Relaxed point defects in Lu2S3 (Pnma)

Each is one defect in a periodic cell, named by the atoms that it adds and removes. Nearby atoms may have rearranged, and its site needn't be the most stable one. Unless it was free, the lattice is the bulk crystal's, which may come from another functional.

One S vacancy (Lu24S35, charge +2), loosely relaxed in r2SCAN+rVV10:
59
Lattice="0 0 10.2981 10.3718 0 0 0 11.2605 0" pbc="T T T"
Lu 3.187 6.568 0.005
S 9.113 2.8 0.586
S 9.131 6.568 0.577
S 9.112 10.332 0.583
S 5.572 2.737 1.299
S 5.65 6.571 1.3
S 5.566 10.405 1.299
S 2.854 4.626 1.919
Lu 0.121 4.691 1.924
Lu 0.121 8.446 1.922
S 2.851 8.509 1.918
Lu 10.273 0.934 2.037
S 8.032 4.67 3.137
S 8.031 8.478 3.139
S 8.003 0.942 3.211
Lu 5.277 4.676 3.191
Lu 5.276 8.461 3.191
Lu 5.42 0.938 3.3
S 0.546 2.771 3.838
S 0.497 6.568 3.845
S 0.548 10.358 3.839
S 3.899 2.734 4.509
S 3.926 6.571 4.525
S 3.899 10.408 4.509
Lu 8.391 6.57 5.08
Lu 8.403 2.836 5.151
Lu 1.982 4.706 5.215
Lu 1.985 8.434 5.215
Lu 8.406 10.302 5.153
Lu 1.964 0.938 5.358
S 6.405 4.686 5.675
S 6.403 8.451 5.676
S 6.474 0.937 5.759
S 9.905 4.67 6.463
S 9.906 8.469 6.464
S 9.913 0.943 6.557
Lu 5.109 2.82 7.019
Lu 5.077 6.57 7.004
Lu 5.106 10.321 7.021
S 2.381 2.823 7.244
S 2.353 6.565 7.155
S 2.378 10.307 7.245
S 7.549 2.846 8.283
S 7.523 6.57 8.292
S 7.547 10.293 8.281
Lu 10.264 2.817 8.432
Lu 10.216 6.567 8.359
Lu 10.261 10.321 8.43
S 4.728 0.94 8.925
S 4.756 4.734 8.932
S 4.754 8.403 8.935
S 1.197 4.723 9.713
S 1.197 8.417 9.711
Lu 3.246 2.961 10.094
Lu 3.241 10.184 10.094
S 1.453 0.944 10.15
Lu 7.147 0.938 10.19
Lu 7.172 4.702 10.265
Lu 7.171 8.437 10.266

One Lu vacancy (Lu23S36, charge -3), relaxed in r2SCAN+rVV10:
59
Lattice="0 0 10.2981 10.3718 0 0 0 11.2605 0" pbc="T T T"
Lu 7.192 0.942 0.004
Lu 7.19 4.681 0.013
Lu 7.194 8.455 0.009
S 9.169 2.799 0.576
S 9.133 6.565 0.6
S 9.169 10.338 0.576
S 5.647 2.815 1.297
S 5.646 6.572 1.291
S 5.65 10.325 1.292
S 2.885 0.937 1.844
S 2.87 4.702 1.895
S 2.87 8.439 1.892
Lu 0.197 0.941 2.031
Lu 0.14 4.686 1.961
Lu 0.137 8.453 1.959
S 8.008 0.946 3.135
S 8.004 4.708 3.129
S 8.004 8.444 3.129
Lu 5.278 4.696 3.23
Lu 5.277 8.448 3.229
Lu 5.172 0.936 3.257
S 0.484 2.863 3.82
S 0.481 10.272 3.817
S 0.513 6.571 3.868
S 3.955 2.882 4.545
S 3.953 10.26 4.546
S 3.923 6.574 4.58
Lu 8.423 2.792 5.081
Lu 8.391 6.571 5.091
Lu 8.426 10.354 5.083
Lu 1.99 4.589 5.265
Lu 1.99 8.557 5.267
S 6.395 0.939 5.705
S 6.449 4.705 5.723
S 6.45 8.432 5.725
S 9.836 0.945 6.471
S 9.877 4.695 6.459
S 9.877 8.451 6.462
Lu 5.025 2.805 7.027
Lu 5.025 10.34 7.027
Lu 5.079 6.568 7.06
S 2.344 6.567 7.181
S 2.407 2.891 7.311
S 2.407 10.242 7.314
S 7.5 2.834 8.339
Lu 10.25 2.787 8.333
S 7.534 6.568 8.334
S 7.499 10.308 8.339
Lu 10.246 10.361 8.334
Lu 10.227 6.569 8.391
S 4.75 0.942 8.965
S 4.76 4.711 8.98
S 4.762 8.423 8.978
S 1.181 0.942 9.722
S 1.169 4.713 9.736
S 1.166 8.431 9.734
Lu 3.162 2.825 10.186
Lu 3.167 10.314 10.182
Lu 3.172 6.57 10.252

One interstitial S atom (Lu24S37, charge -2), loosely relaxed in r2SCAN+rVV10:
61
Lattice="0 0 10.2981 10.3718 0 0 0 11.2605 0" pbc="T T T"
Lu 3.188 6.594 0.107
Lu 3.189 10.293 0.117
Lu 3.471 2.818 0.173
S 9.069 6.602 0.547
S 9.065 10.282 0.545
S 8.818 2.811 0.601
S 1.138 2.816 0.822
S 5.714 6.584 1.291
S 5.712 10.301 1.293
S 5.763 2.813 1.392
Lu 0.03 0.91 1.923
Lu 0.029 4.718 1.924
Lu 0.08 8.446 1.9
S 2.97 0.799 2.061
S 2.972 4.829 2.054
S 2.823 8.439 2.064
Lu 5.334 0.917 3.239
Lu 5.336 4.709 3.236
S 8.041 4.692 3.249
Lu 5.354 8.441 3.212
S 8.043 8.447 3.205
S 8.039 0.94 3.251
S 0.46 6.566 3.816
S 0.459 10.318 3.813
S 0.435 2.809 3.938
S 3.957 2.815 4.575
S 4.008 6.581 4.563
S 4.007 10.301 4.564
Lu 2.037 8.442 5.036
Lu 1.977 0.934 5.148
Lu 1.975 4.69 5.149
Lu 8.37 6.547 5.17
Lu 8.374 10.341 5.17
Lu 8.398 2.814 5.279
S 6.38 0.928 5.747
S 6.381 4.693 5.746
S 6.405 8.443 5.724
S 9.908 8.444 6.363
S 9.918 0.936 6.52
S 9.918 4.695 6.519
S 2.322 6.638 7.014
S 2.316 10.253 7.009
Lu 5.047 2.813 7.066
Lu 5.02 6.581 7.056
Lu 5.016 10.308 7.058
S 2.35 2.81 7.159
S 7.562 2.814 8.204
S 7.502 6.594 8.233
S 7.5 10.295 8.231
Lu 10.221 6.648 8.31
Lu 10.217 10.241 8.307
Lu 0.065 2.815 8.669
S 4.688 0.917 8.975
S 4.693 4.709 8.973
S 4.676 8.444 8.983
S 1.246 0.558 9.62
S 1.25 5.063 9.609
S 1.239 8.445 9.737
Lu 7.141 0.922 10.151
Lu 7.143 4.702 10.152
Lu 7.156 8.443 10.222

One interstitial S atom (Lu24S37, charge -1, atomic moments summing to 0.7 μB), loosely relaxed in r2SCAN+rVV10:
61
Lattice="0 0 10.2981 10.3718 0 0 0 11.2605 0" pbc="T T T"
Lu 3.198 6.584 0.045
Lu 3.195 10.302 0.045
S 8.994 2.81 0.541
S 9.11 6.6 0.548
S 9.11 10.29 0.546
S 5.657 2.815 1.277
S 5.718 6.591 1.26
S 5.717 10.292 1.265
S 1.421 2.821 1.434
Lu 0.109 8.448 1.915
S 2.963 0.659 2.041
Lu 0.014 0.878 1.978
Lu 10.37 4.749 1.978
S 2.963 4.968 2.044
S 2.837 8.441 2.008
Lu 5.313 0.909 3.195
S 8.009 0.952 3.209
Lu 5.311 4.714 3.197
S 8.003 4.682 3.21
Lu 5.328 8.437 3.194
S 8.041 8.45 3.18
S 0.45 6.587 3.857
S 0.454 10.299 3.859
S 0.38 2.811 4.061
S 3.921 2.815 4.509
S 3.982 6.59 4.579
S 3.984 10.292 4.575
Lu 2.016 8.441 5.123
Lu 1.977 0.919 5.176
Lu 8.333 2.814 5.247
Lu 1.974 4.707 5.174
Lu 8.362 6.57 5.157
Lu 8.367 10.321 5.157
S 6.374 0.921 5.711
S 6.372 4.699 5.714
S 6.412 8.443 5.709
S 9.904 8.444 6.432
S 9.896 0.923 6.505
S 9.894 4.71 6.5
Lu 5.049 2.81 7.011
S 2.336 6.599 7.09
Lu 5.047 6.584 7.053
S 2.335 10.284 7.088
Lu 5.046 10.307 7.051
S 2.364 2.809 7.161
S 7.534 2.81 8.203
S 7.532 6.573 8.242
S 7.532 10.317 8.24
Lu 10.29 2.817 8.432
Lu 10.259 6.598 8.357
Lu 10.258 10.287 8.354
S 4.719 0.905 8.936
S 4.72 4.717 8.932
S 4.704 8.445 8.96
S 1.225 0.814 9.67
S 1.229 4.815 9.667
S 1.237 8.443 9.723
Lu 7.155 0.93 10.192
Lu 3.313 2.814 10.173
Lu 7.157 4.691 10.188
Lu 7.181 8.445 10.202

One interstitial Lu atom (Lu25S36, charge +3), loosely relaxed in r2SCAN+rVV10:
61
Lattice="0 0 10.2981 10.3718 0 0 0 11.2605 0" pbc="T T T"
Lu 3.211 2.831 0.078
Lu 3.175 6.562 0.074
Lu 3.207 10.296 0.081
Lu 7.194 8.343 0.247
Lu 7.195 4.791 0.252
Lu 7.24 0.938 0.511
S 9.198 2.813 0.685
S 9.212 6.564 0.651
S 9.193 10.315 0.674
S 5.624 2.835 1.418
S 5.583 6.564 1.431
S 5.623 10.294 1.415
Lu 0.171 0.929 1.967
S 2.815 0.934 2.011
Lu 0.172 4.699 1.987
S 2.837 4.675 2.046
Lu 0.168 8.438 1.984
S 2.835 8.447 2.047
S 7.988 4.758 3.122
S 7.987 8.382 3.118
Lu 5.121 0.93 3.212
S 7.981 0.935 3.153
Lu 5.233 4.701 3.337
Lu 5.231 8.421 3.335
S 0.493 2.794 3.898
S 0.457 6.567 3.91
S 0.496 10.328 3.901
S 3.87 2.817 4.63
S 3.872 10.309 4.628
S 3.922 6.561 4.679
Lu 8.416 2.926 4.928
Lu 8.418 10.195 4.928
Lu 1.978 0.932 5.242
Lu 8.367 6.568 5.167
Lu 1.935 4.724 5.264
Lu 1.943 8.406 5.269
S 6.247 0.921 5.61
S 6.42 4.662 5.793
S 6.42 8.457 5.786
S 9.771 0.937 6.541
S 9.844 4.675 6.499
S 9.851 8.456 6.501
Lu 4.891 2.925 7.109
Lu 4.891 10.186 7.107
S 2.287 2.79 7.221
S 2.332 6.557 7.237
Lu 5.087 6.569 7.176
S 2.289 10.332 7.226
Lu 7.497 0.929 7.629
Lu 10.218 6.561 8.417
Lu 10.319 2.888 8.496
S 7.497 6.561 8.473
S 7.533 10.01 8.545
Lu 10.322 10.244 8.495
S 7.531 3.104 8.567
S 4.932 0.925 8.97
S 4.712 4.69 9.078
S 4.708 8.432 9.085
S 1.266 0.939 9.748
S 1.243 4.713 9.781
S 1.24 8.416 9.778

S in place of one Lu atom (Lu23S37, charge +1), relaxed in r2SCAN+rVV10:
60
Lattice="0 0 10.2981 10.3718 0 0 0 11.2605 0" pbc="T T T"
Lu 3.217 6.557 0.016
Lu 7.17 0.926 0.054
Lu 3.228 2.777 0.12
Lu 3.229 10.339 0.11
S 9.187 6.556 0.513
S 9.117 2.811 0.625
S 9.12 10.304 0.626
S 5.663 2.807 1.328
S 5.653 6.562 1.251
S 5.663 10.309 1.323
Lu 0.126 4.683 1.888
Lu 0.127 8.432 1.89
Lu 0.162 0.931 2.008
S 2.876 0.924 1.986
S 2.842 4.704 1.996
S 2.843 8.415 1.99
S 8.004 0.936 3.089
S 8.024 4.752 3.082
S 8.024 8.372 3.085
Lu 5.332 4.691 3.231
Lu 5.329 8.434 3.233
Lu 5.221 0.925 3.303
S 0.488 2.845 3.798
S 0.487 6.555 3.81
S 0.481 10.267 3.797
S 3.995 6.563 4.546
S 4.017 2.876 4.63
S 4.006 10.245 4.636
Lu 8.436 2.882 4.938
Lu 8.429 10.241 4.939
Lu 2.014 4.673 5.024
Lu 2.006 8.442 5.028
Lu 8.418 6.556 5.121
S 6.562 0.929 5.723
S 6.501 4.697 5.715
S 6.497 8.416 5.72
S 1.685 0.925 6.018
S 9.933 4.648 6.441
S 9.926 8.469 6.441
S 9.919 0.925 6.488
Lu 5.207 2.794 7.041
Lu 5.09 6.551 7.039
Lu 5.203 10.331 7.042
S 2.206 2.63 7.128
S 2.354 6.554 7.059
S 2.202 10.476 7.136
S 7.542 2.776 8.335
S 7.528 6.556 8.3
Lu 10.276 6.554 8.31
S 7.541 10.34 8.332
Lu 10.168 2.841 8.499
Lu 10.167 10.268 8.497
S 4.689 0.931 8.947
S 4.661 4.631 8.919
S 4.666 8.478 8.914
S 1.278 8.457 9.649
S 1.276 4.654 9.653
S 1.187 0.928 9.752
Lu 7.168 4.689 10.27
Lu 7.171 8.426 10.269

S in place of one Lu atom (Lu23S37, charge -1), loosely relaxed in r2SCAN+rVV10:
60
Lattice="0 0 10.2981 10.3718 0 0 0 11.2605 0" pbc="T T T"
Lu 7.163 0.938 0.07
S 9.167 6.565 0.534
S 9.114 2.809 0.587
S 9.115 10.325 0.583
S 5.623 2.823 1.327
S 5.628 6.572 1.253
S 5.626 10.312 1.323
S 2.86 0.935 1.924
Lu 0.119 4.674 1.884
S 2.829 4.717 1.924
S 2.826 8.419 1.921
Lu 0.116 8.462 1.88
Lu 0.158 0.934 2.031
S 7.976 0.945 3.088
S 8.008 4.739 3.095
S 8.007 8.406 3.091
Lu 5.321 4.717 3.212
Lu 5.319 8.42 3.211
Lu 5.174 0.934 3.263
S 0.468 2.866 3.785
S 0.476 6.569 3.806
S 0.468 10.258 3.788
S 3.956 6.569 4.544
S 3.956 2.941 4.561
S 3.956 10.194 4.566
Lu 8.424 2.811 5.022
Lu 8.422 10.326 5.017
Lu 1.965 4.669 5.057
Lu 8.388 6.567 5.094
Lu 1.968 8.462 5.062
S 6.432 0.939 5.686
S 6.462 4.691 5.713
S 6.464 8.439 5.714
S 2.776 0.931 6.222
S 9.903 4.666 6.433
S 9.903 8.472 6.432
S 9.78 0.938 6.486
Lu 5.074 2.764 7.033
Lu 5.09 6.565 7.039
Lu 5.083 10.379 7.031
S 2.338 6.562 7.082
S 2.329 2.705 7.322
S 2.329 10.425 7.326
S 7.526 6.566 8.308
Lu 10.244 6.568 8.328
S 7.445 2.819 8.359
Lu 10.094 2.764 8.37
S 7.446 10.318 8.358
Lu 10.093 10.367 8.369
S 4.692 4.687 8.949
S 4.694 8.447 8.943
S 4.74 0.941 9.018
S 1.208 4.646 9.623
S 1.21 8.492 9.617
S 1.132 0.939 9.766
Lu 3.173 2.785 10.297
Lu 7.157 4.692 10.293
Lu 3.171 6.569 10.255
Lu 7.161 8.445 10.288
Lu 3.176 10.353 10.291

S in place of one Lu atom (Lu23S37, charge -3), loosely relaxed in r2SCAN+rVV10:
60
Lattice="0 0 10.2981 10.3718 0 0 0 11.2605 0" pbc="T T T"
Lu 7.175 0.925 0.034
S 9.136 2.792 0.568
S 9.116 6.546 0.564
S 9.161 10.32 0.554
S 5.642 2.838 1.296
S 5.635 6.596 1.261
S 5.636 10.319 1.294
S 2.869 0.926 1.841
Lu 0.123 4.677 1.914
S 2.839 4.738 1.91
Lu 0.111 8.435 1.944
S 2.849 8.436 1.9
Lu 0.19 0.919 1.997
S 7.995 0.933 3.087
S 8.016 4.714 3.106
S 7.987 8.419 3.114
Lu 5.166 0.957 3.24
Lu 5.332 4.76 3.195
Lu 5.276 8.467 3.225
S 0.475 2.849 3.778
S 0.476 6.563 3.835
S 0.461 10.264 3.8
S 4.009 2.987 4.445
S 3.929 10.271 4.522
S 3.934 6.6 4.556
Lu 8.413 2.795 5.037
Lu 8.406 10.34 5.048
Lu 1.999 4.654 5.084
Lu 8.355 6.569 5.098
Lu 1.976 8.498 5.207
S 6.417 0.944 5.671
S 6.443 4.71 5.712
S 6.418 8.46 5.725
S 2.718 1.212 6.443
S 9.878 4.661 6.419
S 9.854 8.422 6.432
S 9.791 0.932 6.476
Lu 5.003 2.75 6.98
Lu 5.055 6.573 7.047
Lu 4.96 10.415 7.011
S 2.315 6.48 7.125
S 2.382 3.037 7.306
S 2.387 9.885 7.358
S 7.457 2.822 8.333
Lu 10.126 2.763 8.344
S 7.525 6.562 8.3
S 7.47 10.316 8.333
Lu 10.209 10.316 8.321
Lu 10.221 6.535 8.351
S 4.745 0.951 9.026
S 4.738 4.706 8.963
S 4.764 8.418 8.973
S 1.185 0.928 9.659
S 1.172 4.661 9.69
S 1.143 8.38 9.745
Lu 3.18 2.817 10.246
Lu 3.166 6.569 10.243
Lu 3.166 10.285 10.19
Lu 7.162 4.687 10.29
Lu 7.183 8.449 10.291

S in place of one Lu atom (Lu23S37, charge -2, atomic moments summing to 0.7 μB), relaxed in r2SCAN+rVV10:
60
Lattice="0 0 10.2981 10.3718 0 0 0 11.2605 0" pbc="T T T"
Lu 7.167 0.928 0.043
S 9.122 2.795 0.575
S 9.132 6.549 0.554
S 9.144 10.319 0.566
S 5.635 2.831 1.313
S 5.63 6.587 1.261
S 5.628 10.324 1.306
S 2.866 0.927 1.878
Lu 0.118 4.674 1.898
S 2.832 4.736 1.917
Lu 0.112 8.443 1.923
S 2.843 8.433 1.905
Lu 0.179 0.923 2.009
S 7.991 0.937 3.087
S 8.014 4.725 3.102
S 7.991 8.415 3.105
Lu 5.33 4.751 3.2
Lu 5.285 8.459 3.218
Lu 5.17 0.953 3.255
S 0.475 2.859 3.779
S 0.478 6.569 3.829
S 0.465 10.259 3.797
S 3.988 2.989 4.486
S 3.941 6.596 4.554
S 3.936 10.248 4.55
Lu 8.421 2.799 5.028
Lu 8.415 10.335 5.035
Lu 1.982 4.67 5.07
Lu 8.369 6.573 5.097
Lu 1.972 8.503 5.175
S 6.427 0.942 5.679
S 6.453 4.705 5.712
S 6.436 8.455 5.719
S 2.775 1.124 6.293
S 9.885 4.662 6.424
S 9.868 8.442 6.44
S 9.798 0.931 6.478
Lu 5.036 2.756 6.998
Lu 5.076 6.571 7.046
Lu 5.012 10.399 7.026
S 2.33 6.51 7.116
S 2.351 2.897 7.283
S 2.362 10.06 7.366
S 7.448 2.82 8.342
Lu 10.228 6.541 8.344
S 7.526 6.564 8.307
S 7.464 10.317 8.342
Lu 10.174 10.337 8.348
Lu 10.105 2.754 8.353
S 4.732 0.949 9.017
S 4.716 4.694 8.956
S 4.738 8.425 8.963
S 1.17 0.936 9.698
S 1.184 4.64 9.657
S 1.161 8.403 9.708
Lu 3.166 6.568 10.246
Lu 3.162 10.304 10.225
Lu 3.18 2.802 10.276
Lu 7.155 4.688 10.29
Lu 7.171 8.449 10.291

Lu in place of one S atom (Lu25S35, charge +3), loosely relaxed in r2SCAN+rVV10:
60
Lattice="0 0 10.2981 10.3718 0 0 0 11.2605 0" pbc="T T T"
Lu 7.198 0.94 0.047
Lu 3.169 6.571 0.005
Lu 7.164 8.399 0.002
Lu 3.348 3.055 0.333
Lu 3.364 10.081 0.335
S 9.13 2.819 0.587
S 9.166 6.57 0.555
S 9.126 10.321 0.589
S 5.645 6.569 1.317
S 5.732 2.82 1.386
S 5.736 10.32 1.393
S 2.692 0.937 1.795
Lu 0.048 0.942 1.853
Lu 0.091 4.706 1.904
Lu 0.091 8.44 1.901
S 2.83 4.811 2.122
S 2.828 8.326 2.125
S 8.032 8.434 3.148
S 8.043 0.946 3.151
S 8.036 4.707 3.153
Lu 5.386 0.942 3.279
Lu 5.36 4.718 3.273
Lu 5.358 8.421 3.276
S 0.472 2.81 3.788
S 0.431 6.568 3.827
S 0.47 10.325 3.789
S 3.961 2.797 4.527
S 3.962 10.35 4.524
S 4.019 6.57 4.622
Lu 1.992 0.939 4.906
Lu 1.992 4.764 5.045
Lu 1.996 8.377 5.04
Lu 8.425 2.825 5.097
Lu 8.377 6.569 5.139
Lu 8.423 10.312 5.088
S 6.462 0.936 5.764
S 6.443 4.67 5.754
S 6.441 8.464 5.755
S 9.897 4.701 6.44
S 9.895 8.443 6.437
S 9.983 0.936 6.539
Lu 5.091 2.843 7.04
S 2.297 2.929 6.996
S 2.304 10.186 6.998
Lu 5.091 10.295 7.037
S 2.349 6.566 7.115
Lu 5.093 6.567 7.099
Lu 2.14 0.93 8.327
S 7.549 6.569 8.31
S 7.407 2.784 8.369
Lu 10.006 2.913 8.411
Lu 10.295 6.574 8.359
Lu 9.996 10.226 8.405
S 7.403 10.35 8.373
S 4.571 0.938 9.048
S 4.699 4.698 9.005
S 4.701 8.434 9.007
S 1.252 4.63 9.729
S 1.255 8.526 9.731
Lu 7.166 4.735 10.295

Lu in place of one S atom (Lu25S35, charge +5), relaxed in r2SCAN+rVV10:
60
Lattice="0 0 10.2981 10.3718 0 0 0 11.2605 0" pbc="T T T"
S 1.81 1.025 0.425
S 9.088 2.728 0.547
S 9.14 10.327 0.504
S 9.123 6.563 0.566
S 5.637 6.507 1.267
S 5.615 10.35 1.304
S 5.348 2.598 1.371
S 2.841 4.686 1.826
Lu 0.024 4.687 1.869
Lu 0.132 8.431 1.909
S 2.858 8.439 1.904
Lu 10.137 0.822 2.038
Lu 2.806 2.333 2.457
S 8.038 4.589 3.103
S 8.027 8.465 3.088
Lu 5.381 4.688 3.192
Lu 5.263 8.391 3.154
S 8.013 0.966 3.277
Lu 5.541 0.782 3.366
S 0.618 2.714 3.803
S 0.505 6.515 3.813
S 0.542 10.334 3.847
S 3.912 6.493 4.497
S 3.851 10.39 4.48
S 3.988 2.691 4.618
Lu 8.387 6.556 5.018
Lu 8.401 10.249 5.133
Lu 8.361 2.823 5.206
Lu 1.976 8.392 5.19
Lu 1.951 4.751 5.317
Lu 1.911 0.794 5.516
S 6.391 8.442 5.629
S 6.428 4.672 5.661
S 6.504 0.888 5.81
S 9.88 4.669 6.434
S 9.893 8.41 6.407
S 9.875 0.924 6.588
Lu 5.206 2.794 7.036
Lu 5.104 6.576 6.955
Lu 5.087 10.286 7.007
S 2.334 2.785 7.233
S 2.372 6.579 7.185
S 2.35 10.276 7.331
S 7.542 2.846 8.255
S 7.543 6.563 8.259
Lu 10.205 6.572 8.35
S 7.506 10.245 8.259
Lu 10.175 10.195 8.322
Lu 10.179 2.878 8.367
S 4.711 0.923 8.871
S 4.826 4.767 8.887
S 4.774 8.384 8.913
Lu 3.222 3.018 9.719
S 1.16 4.716 9.681
S 1.184 8.427 9.708
Lu 7.108 0.89 10.128
Lu 3.289 10.136 10.143
Lu 7.201 4.735 10.209
Lu 3.178 6.616 10.174
Lu 7.171 8.404 10.264
